Relaxed crystal structures

ZrMoN2 (P4/mmm), relaxed in r2SCAN:
{"group": "P4/mmm", "cell": {"a": 3.169, "c": 4.482}, "sites": [["Zr", "1a", 0, 0, 0], ["Mo", "1d", 0.5, 0.5, 0.5], ["N", "1b", 0, 0, 0.5], ["N", "1c", 0.5, 0.5, 0]]}

ZrMoN2 (P4/mmm), no spin, relaxed in r2SCAN:
{"group": "P4/mmm", "cell": {"a": 3.144, "c": 4.478}, "sites": [["Zr", "1a", 0, 0, 0], ["Mo", "1d", 0.5, 0.5, 0.5], ["N", "1b", 0, 0, 0.5], ["N", "1c", 0.5, 0.5, 0]]}

HfWN2 (P4/mmm), relaxed in r2SCAN:
{"group": "P4/mmm", "cell": {"a": 3.126, "c": 4.443}, "sites": [["Hf", "1a", 0, 0, 0], ["W", "1d", 0.5, 0.5, 0.5], ["N", "1b", 0, 0, 0.5], ["N", "1c", 0.5, 0.5, 0]]}

HfWN2 (P4/mmm), no spin, relaxed in r2SCAN:
{"group": "P4/mmm", "cell": {"a": 3.126, "c": 4.438}, "sites": [["Hf", "1a", 0, 0, 0], ["W", "1d", 0.5, 0.5, 0.5], ["N", "1b", 0, 0, 0.5], ["N", "1c", 0.5, 0.5, 0]]}

ZrWN2 (P4/mmm), relaxed in r2SCAN:
{"group": "P4/mmm", "cell": {"a": 3.146, "c": 4.459}, "sites": [["Zr", "1a", 0, 0, 0], ["W", "1d", 0.5, 0.5, 0.5], ["N", "1b", 0, 0, 0.5], ["N", "1c", 0.5, 0.5, 0]]}

HfMoN2 (P4/mmm), relaxed in r2SCAN:
{"group": "P4/mmm", "cell": {"a": 3.147, "c": 4.461}, "sites": [["Hf", "1a", 0, 0, 0], ["Mo", "1d", 0.5, 0.5, 0.5], ["N", "1b", 0, 0, 0.5], ["N", "1c", 0.5, 0.5, 0]]}
